Relaxed point defects in CuAlO2 (I-42d)

Each is one defect in a periodic cell, named by the atoms that it adds and removes. Nearby atoms may have rearranged, and its site needn't be the most stable one. Unless it was free, the lattice is the bulk crystal's, which may come from another functional.

O in place of one Al atom (Al19Cu20O41, charge -3, atomic moments summing to 2 μB), loosely relaxed in r2SCAN:
80
Lattice="-4.5509 0 8.437 -9.1018 4.5509 0 -6.8263 -6.8263 -4.2185" pbc="T T T"
Cu -15.881 -2.35 -3.977
O -12.617 -3.455 -3.256
O -14.275 -1.14 -3.207
Cu -11.26 -4.695 -2.418
Al -13.482 -2.371 -2.192
Al -9.146 -2.31 -2.202
Cu -6.63 -5.328 -2.04
Cu -11.419 0.022 -1.755
O -14.545 -3.274 -1.227
O -8.158 -5.491 -1.108
O -10.266 -3.159 -1.141
O -5.635 -2.94 -1.076
O -12.437 -1.481 -1.104
O -8.051 -1.441 -1.108
O -3.375 -1.288 -1.085
O -10.345 1.487 -1.087
Al -6.725 2.411 -0.226
Al -6.832 -2.178 -0.061
Cu -14.109 -0.002 -0.132
Al -11.335 -2.332 -0.036
Al -11.43 2.366 0.016
Cu -9.011 0.08 0.093
Cu -9.084 -4.396 0.192
Cu -4.458 0.016 0.379
O -10.542 -5.664 1.01
O -10.543 -1.14 0.981
O -6.06 -1.027 1.008
O -12.257 1.152 0.981
O -7.695 1.319 1.001
O -12.13 -3.434 1.105
O -7.58 -3.316 1.061
O -2.952 0.989 1.12
O -10.525 3.402 1.072
O -14.903 -1.07 1.232
Cu -13.722 -2.438 1.542
Cu -18.142 -2.223 1.523
Cu -9.116 -2.282 1.92
Al -11.424 0.002 2.013
Al -6.857 0.162 2.034
Cu -4.452 -2.245 2.128
Al -15.839 0.072 2.091
Al -11.282 -4.548 2.17
O -17.046 -3.324 2.536
Al -2.049 -0.15 2.475
Cu -9.089 2.382 2.51
O -10.137 0.736 2.924
O -7.924 -0.775 3.107
O -3.66 -0.692 3.057
O -12.362 -5.461 3.2
O -14.65 -3.949 3.211
O -10.171 -3.672 3.201
O -12.463 -0.762 3.18
O -16.921 -0.68 3.23
O -14.753 0.971 3.179
O -5.803 0.991 3.183
O -10.325 3.288 3.721
Cu -15.802 -2.301 3.789
Cu -6.876 -2.2 4.07
Al -9.117 0.017 4.125
Al -8.981 -4.443 4.234
Al -13.686 -0.018 4.168
Al -4.684 0.095 4.182
Al -13.504 -4.691 4.31
Cu -6.973 2.325 4.309
Cu -11.446 -2.155 4.458
Cu -11.586 2.182 4.453
O -14.563 -1.212 5.128
O -12.786 -3.372 5.197
O -9.908 -1.119 5.191
O -8.19 -3.314 5.312
O -5.473 -1.049 5.274
O -12.956 1.154 5.302
O -8.406 1.168 5.258
Cu -6.837 0.201 6.235
Al -9.04 -2.158 6.315
Cu -11.482 0.047 6.27
Al -13.765 2.358 6.336
Al -9.14 2.152 6.513
O -10.254 1.113 7.454
O -12.707 3.12 7.461

O in place of one Al atom (Al19Cu20O41, charge -4, atomic moments summing to 1 μB), loosely relaxed in r2SCAN:
80
Lattice="-4.5509 0 8.437 -9.1018 4.5509 0 -6.8263 -6.8263 -4.2185" pbc="T T T"
O -12.656 -3.468 -3.242
O -14.258 -1.124 -3.23
Cu -11.262 -4.674 -2.512
Al -13.519 -2.371 -2.188
Al -9.137 -2.305 -2.182
Cu -6.618 -5.328 -2.054
Cu -11.473 0.027 -1.818
O -14.545 -3.289 -1.199
O -8.14 -5.488 -1.093
O -10.267 -3.137 -1.131
O -5.603 -2.91 -1.124
O -12.461 -1.491 -1.1
O -8.027 -1.437 -1.108
O -3.337 -1.291 -1.113
O -10.36 1.464 -1.074
Cu -14.043 0.027 -0.253
Al -6.71 2.392 -0.263
Al -6.796 -2.174 -0.083
Al -11.367 -2.341 -0.03
Al -11.425 2.366 0.026
Cu -13.705 -4.385 0.211
Cu -9.103 -4.356 0.178
Cu -9.028 0.066 0.176
Cu -9.111 4.473 0.215
Cu -4.437 -0.006 0.369
O -10.533 -5.648 1.025
O -7.52 -3.331 1.018
O -10.567 -1.135 0.973
O -6.03 -1.046 1.01
O -12.268 1.163 0.998
O -7.662 1.288 0.957
O -12.157 -3.406 1.109
O -2.944 0.989 1.137
O -10.54 3.389 1.111
O -14.739 -1.018 1.167
Cu -18.157 -2.206 1.607
Cu -9.106 -2.318 1.835
Al -15.797 0.023 2.031
Al -11.439 0.005 2.017
Al -6.817 0.168 2.015
Cu -14.297 -2.553 2.056
Al -11.29 -4.508 2.154
Cu -4.393 -2.226 2.172
Al -2.039 -0.145 2.51
O -17.08 -3.383 2.571
Cu -9.095 2.392 2.553
O -10.133 0.738 2.899
O -14.588 -4.109 3.133
O -7.906 -0.769 3.08
O -17.001 -0.651 3.085
O -3.655 -0.67 3.089
O -12.305 -5.468 3.211
O -10.197 -3.617 3.203
O -12.451 -0.76 3.201
O -14.751 0.922 3.176
O -5.803 1.002 3.184
O -10.322 3.296 3.769
Cu -6.815 -2.197 3.882
Cu -15.866 -2.213 4.043
Al -9.102 0.02 4.088
Al -8.984 -4.434 4.181
Al -13.674 -0.025 4.189
Al -4.691 0.122 4.202
Al -13.462 -4.729 4.319
Cu -11.435 -2.158 4.469
Cu -11.58 2.197 4.513
O -12.812 -3.357 5.176
O -14.55 -1.147 5.225
O -9.869 -1.126 5.155
O -8.42 1.187 5.202
O -8.158 -3.317 5.251
O -5.473 -1.037 5.289
O -12.966 1.158 5.32
Cu -6.838 0.249 6.117
Cu -11.439 -0.028 6.2
Al -8.984 -2.161 6.273
Al -13.787 2.352 6.352
Al -9.177 2.119 6.491
O -10.252 1.048 7.436
O -12.728 3.089 7.483

Cu in place of one O atom (Al20Cu21O39, charge +1), relaxed in r2SCAN:
80
Lattice="-4.5509 0 8.437 -9.1018 4.5509 0 -6.8263 -6.8263 -4.2185" pbc="T T T"
Cu -15.658 -1.951 -3.83
O -12.886 -3.456 -3.161
Cu -11.425 -4.584 -2.413
Cu -6.272 -4.804 -2.222
Al -13.758 -2.313 -2.111
Al -9.143 -2.339 -2.101
Cu -11.398 0.01 -1.835
O -7.839 -5.938 -1.055
O -10.285 -3.216 -1.08
O -5.675 -3.127 -1.058
O -12.515 -1.525 -1.112
O -10.279 1.508 -1.05
O -14.714 -3.236 -0.955
O -8.005 -1.535 -1.012
O -3.431 -1.317 -1.019
Cu -13.607 -0.048 -0.257
Cu -9.176 -0.017 -0.185
Al -11.396 -2.35 -0.011
Al -6.81 -2.314 0.022
Al -15.795 -2.249 0.004
Al -11.413 2.35 0.024
Al -6.89 2.142 0.061
Cu -9.094 -4.371 0.155
Cu -4.587 0.026 0.267
O -10.591 -5.646 0.952
O -10.614 -1.146 1.021
O -12.271 1.171 1.031
O -10.497 3.488 1.033
O -7.595 -3.454 1.107
O -12.25 -3.437 1.085
Cu -18.209 -2.268 1.059
O -6.007 -1.151 1.063
O -15.01 -1.127 1.108
O -7.801 1.067 1.088
O -3.074 1.145 1.076
Cu -9.174 -2.277 1.892
Al -11.361 -4.55 2.129
Al -11.446 0.004 2.072
Al -6.905 -0.044 2.113
Al -2.188 0.057 2.139
Cu -9.144 2.388 2.108
Al -15.868 -0.024 2.182
Cu -13.685 -2.269 2.395
Cu -4.519 -2.246 2.369
O -14.786 -3.83 3.132
O -10.208 -3.657 3.12
O -8.041 -0.912 3.143
O -10.282 0.831 3.122
O -5.796 0.879 3.12
O -12.408 -5.461 3.237
O -12.522 -0.846 3.188
O -3.418 -0.724 3.153
O -14.748 0.86 3.209
Cu -18.158 -2.221 3.352
O -16.998 -0.727 3.373
Cu -11.508 2.192 4.001
Al -13.599 -4.591 4.209
Cu -15.682 -2.347 4.197
Cu -6.797 -2.2 4.185
Al -9.178 -0.051 4.174
Al -4.687 0.038 4.156
Al -9.153 -4.392 4.315
Al -13.627 0.002 4.282
Cu -11.382 -2.358 4.522
Cu -6.817 2.175 4.553
O -8.361 1.091 5.237
O -9.89 3.426 5.23
O -12.819 -3.448 5.283
O -8.206 -3.315 5.322
O -14.501 -1.12 5.337
O -9.999 -1.141 5.283
O -5.384 -1.096 5.302
O -12.802 1.175 5.32
Cu -6.829 0.102 6.283
Al -9.164 2.228 6.309
Al -9.084 -2.198 6.367
Al -13.65 2.326 6.359
Cu -11.514 -0.044 6.558
O -10.324 1.414 7.344
O -12.566 3.128 7.517

Cu in place of one Al atom (Al19Cu21O40, charge -2), relaxed in r2SCAN:
80
Lattice="-4.5509 0 8.437 -9.1018 4.5509 0 -6.8263 -6.8263 -4.2185" pbc="T T T"
O -12.667 -3.421 -3.282
O -14.53 -1.159 -3.271
Al -13.617 -2.293 -2.3
Al -9.089 -2.253 -2.159
Cu -11.339 0.105 -2.175
Cu -11.383 -4.638 -2.09
Cu -6.686 -4.636 -1.571
O -14.725 -3.347 -1.501
O -7.989 -5.943 -1.188
O -12.459 -1.451 -1.242
O -10.224 -3.084 -1.079
O -7.972 -1.41 -1.083
O -5.695 -3.077 -1.029
O -3.44 -1.447 -1.028
O -10.252 1.395 -1.02
Cu -9.079 -4.575 -0.387
Cu -13.858 -4.417 -0.07
Al -11.413 -2.269 -0.081
Cu -15.409 -2.246 -0.066
Al -6.861 -2.247 0.011
Cu -13.674 -0.335 -0.033
Al -11.41 2.238 0.013
Al -6.774 2.253 -0.013
Cu -4.605 -0.014 0.196
Cu -9.09 0.018 0.358
O -12.168 -3.444 0.998
O -10.62 -1.117 0.991
O -12.292 1.107 1.032
O -7.571 1.07 1.015
O -3.11 1.114 0.961
O -10.559 3.361 1.046
O -10.532 -5.673 1.078
O -7.716 -3.342 1.085
O -5.977 -1.185 1.106
O -14.969 -0.986 1.346
Cu -18.078 -2.185 1.568
Cu -13.66 -2.37 1.69
Al -11.363 -4.536 2.111
Cu -9.096 -2.142 2.065
Al -11.47 -0.018 2.1
Al -2.264 -0.011 2.058
Al -6.801 -0.019 2.152
Al -15.971 0.119 2.172
Cu -4.492 -2.304 2.311
Cu -9.256 2.197 2.49
O -12.52 -5.36 3.135
O -14.768 -3.688 3.145
O -10.261 -3.638 3.135
O -3.428 -0.817 3.11
O -7.938 -0.855 3.218
O -17.117 -0.755 3.156
O -12.563 -0.826 3.188
O -10.297 0.749 3.167
O -5.696 0.839 3.227
O -14.854 0.967 3.258
Cu -15.955 -2.198 3.992
Al -13.642 -4.515 4.201
Al -9.171 -4.52 4.195
Cu -11.411 -2.22 4.184
Al -13.702 0.021 4.212
Al -9.1 0 4.236
Al -4.509 0.002 4.224
Cu -6.843 -2.251 4.569
Cu -11.415 2.269 4.592
O -12.817 -3.366 5.218
O -8.353 -3.394 5.274
O -14.528 -1.125 5.26
O -9.972 -1.121 5.278
O -5.332 -1.136 5.295
O -12.85 1.109 5.307
O -8.224 1.09 5.319
O -9.971 3.351 5.284
Al -9.138 -2.236 6.343
Al -9.067 2.294 6.31
Cu -6.804 -0.091 6.397
Al -13.647 2.257 6.39
Cu -11.323 0.005 6.583
O -10.177 1.414 7.378
O -12.538 3.063 7.464
Cu -4.635 -0.065 8.339

Cu in place of one Al atom (Al19Cu21O40, charge -1, atomic moments summing to 1 μB), loosely relaxed in r2SCAN:
80
Lattice="-4.5509 0 8.437 -9.1018 4.5509 0 -6.8263 -6.8263 -4.2185" pbc="T T T"
O -12.705 -3.424 -3.271
O -14.556 -1.149 -3.252
Al -13.633 -2.286 -2.295
Al -9.089 -2.267 -2.153
Cu -11.342 0.099 -2.202
Cu -11.369 -4.647 -2.115
Cu -6.713 -4.611 -1.642
O -14.744 -3.3 -1.415
O -7.973 -5.942 -1.181
O -12.506 -1.449 -1.202
O -10.24 -3.103 -1.092
O -7.976 -1.424 -1.076
O -5.686 -3.094 -1.02
O -3.432 -1.455 -1.021
O -10.241 1.378 -1.028
Cu -9.059 -4.583 -0.311
Al -11.419 -2.28 -0.086
Cu -15.475 -2.184 -0.063
Al -6.859 -2.254 0.014
Cu -13.65 -0.247 -0.004
Al -11.392 2.227 0.008
Al -6.79 2.248 -0.027
Cu -4.595 -0.013 0.224
Cu -9.092 0.004 0.331
O -12.218 -3.429 0.998
O -10.615 -1.137 0.987
O -12.286 1.092 1.026
O -7.594 1.087 1.026
O -3.093 1.11 0.967
O -10.536 -5.662 1.06
O -7.723 -3.352 1.081
O -5.977 -1.181 1.101
O -10.54 3.344 1.054
O -14.995 -0.975 1.311
Cu -18.077 -2.18 1.568
Cu -13.666 -2.304 1.743
Al -11.376 -4.523 2.093
Cu -9.099 -2.138 2.093
Al -11.448 -0.029 2.1
Al -6.811 -0.018 2.144
Al -2.247 -0.02 2.057
Al -15.987 0.122 2.187
Cu -4.492 -2.297 2.324
Cu -9.234 2.194 2.431
O -12.519 -5.356 3.128
O -14.764 -3.681 3.146
O -10.262 -3.643 3.122
O -3.419 -0.814 3.111
O -12.565 -0.855 3.165
O -7.934 -0.859 3.221
O -17.115 -0.775 3.173
O -10.289 0.756 3.169
O -5.701 0.848 3.216
O -14.833 0.949 3.241
Cu -15.94 -2.213 4.062
Cu -7.025 2.347 4.096
Al -13.634 -4.515 4.202
Al -9.184 -4.526 4.195
Cu -11.383 -2.222 4.217
Al -13.68 0.014 4.209
Al -9.095 0 4.239
Al -4.519 0.002 4.217
Cu -6.847 -2.262 4.556
Cu -11.395 2.296 4.555
O -12.796 -3.383 5.235
O -8.354 -3.404 5.275
O -14.515 -1.127 5.261
O -9.964 -1.115 5.291
O -5.342 -1.142 5.282
O -12.823 1.113 5.288
O -8.214 1.102 5.31
O -9.939 3.37 5.277
Al -9.131 -2.241 6.348
Al -9.065 2.287 6.316
Cu -6.801 -0.088 6.438
Al -13.649 2.249 6.37
Cu -11.337 -0.001 6.578
O -10.182 1.413 7.373
O -12.535 3.07 7.436
Cu -4.644 -0.072 8.294

Al in place of one O atom (Al21Cu20O39, charge +1), loosely relaxed in r2SCAN:
80
Lattice="-4.5509 0 8.437 -9.1018 4.5509 0 -6.8263 -6.8263 -4.2185" pbc="T T T"
O -13.087 -3.181 -3.494
Al -13.871 -2.166 -2.16
Al -9.13 -2.274 -2.104
Cu -6.314 -4.69 -2.037
Cu -11.359 -4.672 -1.88
Cu -11.392 0.057 -1.839
O -12.53 -1.507 -1.194
O -14.756 -3.229 -1.052
O -10.313 -3.163 -1.135
O -5.651 -3.07 -0.976
O -7.994 -1.513 -0.996
O -3.378 -1.355 -1.025
O -10.202 1.489 -1.037
O -7.97 -5.992 -0.904
Al -11.454 -2.325 -0.062
Cu -13.588 -0.04 -0.147
Cu -9.11 -0.025 -0.074
Al -15.798 -2.283 0.005
Al -6.818 2.057 0.042
Al -11.329 2.361 0.025
Cu -9.087 -4.329 0.072
Al -6.825 -2.298 0.065
Cu -13.683 -4.611 0.301
Cu -4.517 -0.038 0.329
O -10.608 -5.622 0.916
O -12.26 -3.438 1.042
O -10.627 -1.154 0.968
O -12.203 1.169 1.023
O -10.429 3.505 1.028
O -7.622 -3.454 1.134
Cu -18.177 -2.197 1.055
O -6 -1.154 1.102
O -15.043 -1.135 1.107
O -7.754 1.098 1.132
O -3.088 1.141 1.111
Cu -9.139 -2.212 1.811
Al -11.362 -4.535 2.125
Al -6.923 -0.073 2.137
Al -11.441 -0.041 2.061
Al -2.179 0.024 2.133
Cu -13.664 -2.278 2.204
Cu -4.496 -2.336 2.221
Al -15.91 -0.05 2.2
Cu -9.263 2.296 2.308
O -10.236 -3.527 3.05
O -10.271 0.741 3.137
O -5.782 0.836 3.126
O -12.518 -5.36 3.192
O -14.84 -3.802 3.179
O -8.012 -0.952 3.183
O -12.522 -0.89 3.162
O -3.406 -0.784 3.157
O -14.789 0.852 3.206
O -17.08 -0.857 3.335
Al -18.356 -2.294 3.416
Cu -11.473 2.192 3.909
Cu -15.561 -2.241 4.113
Al -13.666 -4.559 4.25
Al -9.145 -0.092 4.207
Al -13.633 -0.018 4.218
Al -4.647 -0.002 4.156
Al -9.286 -4.391 4.256
Cu -11.095 -6.043 4.524
Cu -11.374 -2.364 4.532
Cu -6.828 -2.261 4.485
O -12.749 1.11 5.237
O -8.336 1.087 5.237
O -12.86 -3.397 5.278
O -8.281 -3.373 5.287
O -9.983 -1.156 5.32
O -5.341 -1.151 5.277
O -14.507 -1.071 5.343
O -9.891 3.429 5.313
Cu -6.801 0.042 6.281
Al -13.597 2.227 6.293
Al -9.142 2.19 6.338
Al -9.068 -2.227 6.391
Cu -11.477 -0.05 6.469
O -12.33 2.935 7.275
O -10.191 1.294 7.432

Al in place of one O atom (Al21Cu20O39, charge +3), loosely relaxed in r2SCAN:
80
Lattice="-4.5509 0 8.437 -9.1018 4.5509 0 -6.8263 -6.8263 -4.2185" pbc="T T T"
Cu -6.665 -6.397 -3.855
O -13.023 -3.205 -3.488
Cu -6.342 -4.725 -2.208
Al -13.784 -2.261 -2.129
Al -9.096 -2.312 -2.114
Cu -11.309 0.101 -1.891
Cu -11.306 -4.701 -1.826
O -12.514 -1.492 -1.175
O -10.293 -3.169 -1.13
O -7.845 -5.913 -1.034
O -14.752 -3.197 -1.013
O -5.676 -3.132 -1.003
O -7.981 -1.534 -1.001
O -3.389 -1.33 -1.004
O -10.182 1.527 -0.988
Cu -13.611 -0.06 -0.357
Cu -9.093 -0.019 -0.26
Al -11.417 -2.316 -0.055
Cu -9.093 -4.445 -0.012
Al -15.813 -2.251 0.029
Al -6.896 2.063 0.047
Al -11.338 2.389 0.045
Al -6.839 -2.342 0.069
Cu -4.53 -0.102 0.383
O -12.275 -3.433 1.018
O -10.605 -1.15 0.982
O -12.202 1.164 1.01
O -10.412 3.556 1.031
O -10.594 -5.686 1.071
O -7.674 -3.475 1.133
Cu -18.227 -2.274 1.103
O -6.032 -1.178 1.114
O -15.056 -1.113 1.128
O -3.112 1.113 1.1
O -7.783 1.112 1.168
Cu -9.147 -2.231 1.753
Cu -4.518 -2.364 1.998
Al -11.414 -4.506 2.13
Cu -13.605 -2.206 2.136
Al -11.438 -0.041 2.061
Al -6.935 -0.065 2.157
Al -15.931 -0.031 2.213
Al -2.195 0.046 2.167
Cu -9.238 2.309 2.341
O -14.8 -3.859 3.146
O -10.27 -3.561 3.07
O -10.288 0.768 3.145
O -5.771 0.838 3.138
O -12.455 -5.44 3.218
O -8.042 -0.951 3.186
O -12.511 -0.864 3.194
O -14.806 0.856 3.226
O -17.188 -0.792 3.342
O -3.352 -0.719 3.285
Al -18.175 -2.274 3.502
Cu -11.511 2.192 3.763
Cu -15.278 -2.321 4.124
Al -13.64 -4.622 4.238
Al -9.179 -0.094 4.214
Al -13.617 0.031 4.241
Al -4.677 0.011 4.216
Al -9.257 -4.267 4.291
Cu -6.825 -2.266 4.295
Cu -11.379 -2.371 4.517
Cu -6.87 2.195 4.549
O -8.363 1.095 5.229
O -12.817 -3.473 5.294
O -14.49 -1.079 5.342
O -10.02 -1.148 5.34
O -5.404 -1.133 5.31
O -12.758 1.183 5.262
O -8.249 -3.34 5.361
O -9.901 3.483 5.362
Cu -6.854 0.069 6.256
Al -9.168 2.188 6.337
Al -13.618 2.292 6.319
Al -9.087 -2.19 6.421
Cu -11.526 -0.007 6.515
O -10.275 1.36 7.409
O -12.441 3.145 7.384

Al in place of one O atom (Al21Cu20O39, charge -3), loosely relaxed in r2SCAN:
80
Lattice="-4.5509 0 8.437 -9.1018 4.5509 0 -6.8263 -6.8263 -4.2185" pbc="T T T"
Al -14.967 -1.358 -3.185
O -12.475 -3.727 -2.983
Cu -6.881 -4.053 -2.37
Cu -11.878 -0.183 -2.204
Al -9.179 -2.045 -2.099
Cu -11.088 -4.657 -1.763
Al -13.447 -2.725 -1.844
O -5.652 -2.832 -1.061
O -3.354 -1.455 -1.149
O -7.965 -1.218 -1.13
Cu -14.194 -0.385 -1.083
O -10.287 1.304 -1.047
O -8.033 -6.279 -0.881
O -10.021 -3.048 -0.91
O -12.347 -1.673 -0.933
O -14.659 -3.488 -0.756
Cu -8.889 -4.626 -0.397
Al -6.835 -2.049 -0.064
Al -11.499 2.094 -0.046
Al -6.706 2.247 0.039
Al -15.862 -2.459 0.067
Al -11.197 -2.319 0.174
Cu -4.399 -0.105 0.184
Cu -9.064 0.091 0.346
Cu -13.525 -4.6 0.479
O -7.581 -3.342 0.858
O -14.969 -1.15 0.865
O -12.388 0.986 0.967
O -10.488 -1.063 1.132
O -6.015 -1.003 1.085
O -3.016 1.101 1.11
O -7.645 1.23 1.142
O -10.787 3.17 1.139
O -10.478 -5.769 1.204
O -12.045 -3.45 1.166
Cu -8.756 3.158 1.477
Al -15.759 0.073 1.837
Cu -4.422 -2.168 1.963
Cu -13.755 -2.417 2.131
Cu -8.749 -2.11 2.073
Al -11.48 0.023 2.112
Al -2.327 -0.137 2.194
Al -6.773 0.129 2.199
Al -11.219 -4.573 2.257
O -16.846 -0.667 2.948
O -10.033 -3.437 2.96
O -14.682 0.896 2.967
O -12.686 -5.199 3.056
Cu -18.835 -2.075 3.058
O -12.59 -0.928 3.12
O -7.928 -0.675 3.239
O -10.361 0.856 3.162
O -14.914 -3.665 3.29
O -3.472 -0.933 3.275
O -5.611 0.847 3.299
Cu -6.683 -2.248 3.935
Al -8.912 -4.395 3.985
Cu -11.356 -2.348 4.13
Al -13.756 -0.058 4.117
Al -9.18 0.119 4.194
Al -13.708 -4.467 4.287
Cu -16.516 -2.135 4.267
Al -4.51 -0.039 4.366
Cu -11.304 2.195 4.506
O -8.124 -3.239 5.113
O -12.984 -3.164 5.223
O -9.961 -1.109 5.181
O -12.907 1.048 5.164
O -5.412 -1.219 5.33
O -14.672 -1.042 5.255
O -8.282 1.083 5.363
O -9.921 3.338 5.385
Al -9.067 -2.212 6.206
Cu -11.302 0.172 6.189
Al -13.692 2.114 6.328
Cu -6.797 0.01 6.394
Al -9.108 2.222 6.428
O -12.314 2.749 7.171
O -10.123 1.275 7.516
Cu -5.173 -0.121 8.185

Al in place of one O atom (Al21Cu20O39, charge +2, atomic moments summing to 0.7 μB), loosely relaxed in r2SCAN:
80
Lattice="-4.5509 0 8.437 -9.1018 4.5509 0 -6.8263 -6.8263 -4.2185" pbc="T T T"
Cu -6.604 -6.178 -3.871
O -13.059 -3.189 -3.5
Al -13.835 -2.204 -2.157
Cu -6.333 -4.683 -2.093
Al -9.109 -2.294 -2.11
Cu -11.335 -4.686 -1.874
Cu -11.347 0.054 -1.844
O -12.528 -1.495 -1.192
O -10.308 -3.166 -1.139
O -7.908 -5.949 -0.965
O -14.753 -3.205 -1.037
O -5.66 -3.097 -0.983
O -7.981 -1.526 -1
O -3.385 -1.342 -1.012
O -10.192 1.504 -1.023
Cu -13.595 -0.051 -0.219
Cu -9.094 -0.027 -0.175
Al -11.441 -2.318 -0.067
Cu -9.089 -4.357 0.032
Al -15.797 -2.26 0.02
Al -6.847 2.051 0.039
Al -11.323 2.382 0.03
Al -6.827 -2.316 0.074
Cu -4.527 -0.045 0.344
O -10.604 -5.653 0.984
O -12.277 -3.428 1.022
O -10.622 -1.153 0.971
O -12.199 1.179 1.014
O -10.404 3.544 1.018
O -7.645 -3.46 1.144
Cu -18.199 -2.223 1.073
O -6.006 -1.161 1.108
O -15.039 -1.115 1.117
O -7.77 1.105 1.145
O -3.09 1.135 1.104
Cu -9.151 -2.22 1.775
Al -11.396 -4.513 2.111
Al -6.93 -0.07 2.144
Al -11.439 -0.034 2.053
Al -2.18 0.035 2.144
Cu -4.514 -2.357 2.15
Al -15.92 -0.043 2.213
Cu -13.663 -2.268 2.262
Cu -9.246 2.302 2.328
O -10.25 -3.562 3.055
O -10.278 0.752 3.139
O -5.781 0.841 3.132
O -12.483 -5.398 3.199
O -14.815 -3.82 3.158
O -8.026 -0.958 3.178
O -12.519 -0.878 3.162
O -3.383 -0.756 3.205
O -14.807 0.857 3.226
O -17.13 -0.841 3.346
Al -18.291 -2.28 3.452
Cu -11.498 2.185 3.82
Cu -15.485 -2.282 4.15
Al -13.649 -4.581 4.239
Al -9.156 -0.098 4.207
Al -13.629 -0.004 4.221
Al -4.661 0.006 4.176
Al -9.296 -4.356 4.289
Cu -11.369 -2.374 4.512
Cu -6.84 -2.256 4.466
Cu -6.865 2.202 4.528
O -12.748 1.133 5.235
O -8.347 1.09 5.229
O -12.831 -3.436 5.289
O -8.28 -3.371 5.32
O -10 -1.155 5.327
O -5.358 -1.151 5.282
O -14.492 -1.082 5.341
O -9.89 3.471 5.346
Cu -6.817 0.038 6.266
Al -13.598 2.244 6.295
Al -9.15 2.192 6.333
Al -9.076 -2.212 6.405
Cu -11.5 -0.028 6.472
O -12.358 3.007 7.299
O -10.212 1.316 7.426

Al in place of one O atom (Al21Cu20O39, charge -2, atomic moments summing to 0.7 μB), loosely relaxed in r2SCAN:
80
Lattice="-4.5509 0 8.437 -9.1018 4.5509 0 -6.8263 -6.8263 -4.2185" pbc="T T T"
Al -14.948 -1.373 -3.182
O -12.484 -3.682 -3.015
Cu -6.803 -4.015 -2.38
Cu -11.87 -0.178 -2.201
Al -9.161 -2.07 -2.104
Cu -11.106 -4.65 -1.753
Al -13.456 -2.769 -1.799
O -3.34 -1.423 -1.135
O -7.96 -1.241 -1.127
Cu -14.182 -0.413 -1.069
O -10.291 1.3 -1.055
O -5.628 -2.842 -1.042
O -12.352 -1.665 -0.952
O -8.011 -6.269 -0.926
O -10.035 -3.065 -0.925
O -14.664 -3.502 -0.714
Cu -8.873 -4.626 -0.412
Al -6.831 -2.067 -0.055
Al -11.488 2.105 -0.049
Al -6.718 2.24 0.032
Al -15.879 -2.459 0.073
Al -11.204 -2.32 0.161
Cu -4.411 -0.112 0.197
Cu -9.057 0.092 0.343
Cu -13.527 -4.661 0.517
O -7.597 -3.353 0.868
O -14.993 -1.149 0.875
O -12.371 1.009 0.977
O -12.075 -3.454 1.137
O -10.488 -1.067 1.118
O -6.016 -1.012 1.087
O -3.018 1.102 1.102
O -10.746 3.207 1.105
O -10.48 -5.768 1.202
O -7.646 1.237 1.152
Cu -8.751 3.155 1.502
Al -15.781 0.066 1.858
Cu -4.426 -2.17 1.961
Cu -8.754 -2.101 2.055
Al -11.469 0.024 2.106
Al -11.234 -4.557 2.229
Cu -13.77 -2.377 2.153
Al -2.336 -0.139 2.185
Al -6.776 0.121 2.197
O -10.072 -3.412 2.948
Cu -18.839 -2.04 3.034
O -16.874 -0.666 2.991
O -14.698 0.887 2.984
O -12.64 -5.212 3.112
O -12.585 -0.926 3.111
O -7.923 -0.682 3.25
O -10.353 0.856 3.159
O -14.909 -3.665 3.272
O -3.46 -0.943 3.273
O -5.595 0.846 3.274
Cu -6.702 -2.254 3.905
Al -8.955 -4.339 3.982
Cu -11.361 -2.293 4.148
Al -13.753 -0.068 4.12
Al -9.179 0.116 4.198
Al -13.721 -4.467 4.279
Cu -16.537 -2.133 4.257
Al -4.504 -0.043 4.356
Cu -11.302 2.185 4.504
O -8.13 -3.249 5.14
O -12.948 -3.214 5.242
O -14.661 -1.074 5.249
O -9.955 -1.108 5.192
O -12.903 1.039 5.165
O -5.409 -1.225 5.318
O -8.287 1.08 5.375
O -9.947 3.35 5.394
Al -9.052 -2.191 6.231
Cu -11.312 0.165 6.194
Cu -6.752 0.004 6.312
Al -13.692 2.106 6.321
Al -9.126 2.226 6.425
O -12.341 2.773 7.19
O -10.133 1.277 7.516
Cu -5.16 -0.131 8.169
